Relaxed structures: GaAs0.0625Sb0.9375/In0.5625Al0.4375As on In0.5Ga0.5As(001)

Each layer is strained to the substrate's lattice, and an alloy is one quasirandom cell.

Bulk GaAs0.0625Sb0.9375, strained in its (001) plane (GaAs0.0625Sb0.9375), relaxed in r2SCAN+rVV10:
{"group": "P-4m2", "cell": {"a": 8.3, "c": 12.533}, "sites": [["As", "1a", 0, 0, 0], ["Ga", "4j", 0, 0.2388, 0.1182], ["Ga", "4j", 0, 0.2501, 0.6252], ["Ga", "4k", 0.2483, 0.5, 0.373], ["Ga", "4k", 0.2499, 0.5, 0.8746], ["Sb", "1b", 0.5, 0.5, 0], ["Sb", "1c", 0.5, 0.5, 0.5], ["Sb", "1d", 0, 0, 0.5], ["Sb", "2g", 0, 0.5, 0.4999], ["Sb", "2g", 0, 0.5, 0.9996], ["Sb", "8l", 0.2475, 0.2481, 0.2479]]}

Bulk In0.5625Al0.4375As, strained in its (001) plane (7 Al, 16 As and 9 In atoms), relaxed in r2SCAN+rVV10:
32
Lattice="8.3 0 0 0 8.3 0 0 0 11.8445" pbc="T T T"
Al 4.185 4.182 0.788
In 8.265 4.183 0.796
In 4.186 8.263 0.794
In 8.262 8.258 0.8
As 2.174 4.264 2.198
As 6.125 4.151 2.312
As 2.075 8.194 2.338
As 6.222 0 2.451
In 2.09 2.126 3.728
Al 6.209 2.123 3.733
Al 2.09 6.177 3.721
Al 6.209 6.179 3.727
As 4.15 6.123 5.094
As 8.299 6.11 5.069
As 4.26 2.173 5.207
As 8.19 2.181 5.181
Al 4.181 4.184 6.608
Al 8.268 4.182 6.604
In 4.185 8.264 6.608
In 8.26 8.263 6.605
As 2.076 4.154 7.913
As 6.223 4.266 8.027
As 2.082 0.004 8.117
As 6.212 8.197 8.232
In 2.1 2.139 9.597
In 6.205 2.135 9.597
In 2.098 6.169 9.597
Al 6.208 6.174 9.597
As 8.194 6.21 11.015
As 0.003 2.079 11.132
As 4.263 6.111 11.106
As 4.152 2.182 11.222

A superlattice of the two layers (11 Al, 26 As, 24 Ga, 13 In and 22 Sb atoms), relaxed in r2SCAN:
96
Lattice="8.3 0 0 0 8.3 0 0 0 36.5867" pbc="T T T"
Ga 8.29 4.166 0.747
Ga 4.158 4.169 0.76
Ga 0.065 8.285 0.807
Ga 4.082 8.286 0.85
As 2.064 0 2.289
Sb 2.071 4.149 2.31
Sb 6.228 4.171 2.342
Sb 6.234 8.28 2.35
Ga 2.071 1.977 3.789
Ga 2.071 6.324 3.788
Ga 6.228 2.076 3.888
Ga 6.229 6.224 3.932
Sb 0.023 2.058 5.43
Sb 4.126 2.057 5.426
Sb 0.035 6.241 5.444
Sb 4.115 6.242 5.439
Ga 0.002 0.003 7.03
Ga 4.147 0.003 7.03
Ga 0.019 4.146 7.008
Ga 4.13 4.146 7.008
Sb 2.074 0.002 8.606
Sb 6.226 0 8.601
Sb 2.073 4.148 8.608
Sb 6.227 4.151 8.6
Ga 2.071 2.074 10.178
Ga 6.229 2.06 10.197
Ga 2.072 6.226 10.18
Ga 6.229 6.241 10.199
Sb 0.016 2.049 11.779
Sb 4.134 2.058 11.761
Sb 4.135 6.243 11.767
Sb 0.015 6.252 11.785
Ga 0.002 4.147 13.316
Ga 4.149 4.147 13.307
Ga 0.092 0.004 13.43
Ga 4.057 0.005 13.385
As 2.1 0.003 14.895
Sb 6.201 0.012 14.898
Sb 2.081 4.147 14.883
Sb 6.22 4.139 14.882
Ga 2.103 1.984 16.387
Ga 6.197 6.223 16.441
Ga 2.101 6.317 16.375
Ga 6.199 2.078 16.486
Sb 0.008 6.266 17.927
Sb 0.026 2.031 17.966
Sb 4.14 6.169 18.025
Sb 4.123 2.129 18.064
In 0.006 4.166 19.7
Al 4.144 4.167 19.734
In 4.173 8.281 19.802
In 8.272 8.279 19.81
As 6.138 4.148 21.215
As 2.165 4.244 21.181
As 6.221 0.003 21.438
As 2.074 8.206 21.357
In 2.087 2.128 22.743
Al 6.211 2.137 22.697
Al 2.088 6.169 22.701
Al 6.212 6.164 22.683
As 8.293 6.101 24.044
As 4.156 6.112 24.064
As 4.274 2.178 24.191
As 8.177 2.185 24.17
Al 4.184 4.184 25.593
Al 8.265 4.183 25.591
In 4.189 8.258 25.587
In 8.256 8.257 25.589
As 2.077 4.156 26.895
As 6.223 4.268 27.012
As 2.083 0.005 27.106
As 6.211 8.196 27.226
In 2.1 2.148 28.592
In 6.207 2.142 28.587
In 2.099 6.163 28.592
Al 6.209 6.167 28.586
As 8.189 6.187 30.009
As 0 2.099 30.133
As 4.27 6.092 30.099
As 4.159 2.199 30.221
In 4.191 8.259 31.601
In 8.256 8.253 31.609
Al 4.197 4.186 31.665
In 8.25 4.186 31.682
As 2.178 4.277 33.068
As 2.076 8.18 33.121
As 6.119 4.155 33.243
As 6.221 8.299 33.26
In 2.094 2.092 34.523
Al 6.205 2.067 34.61
Al 2.094 6.215 34.568
Al 6.206 6.237 34.614
As 0.019 6.229 35.944
As 8.233 2.07 36.015
As 4.13 6.251 35.986
As 4.218 2.054 36.058
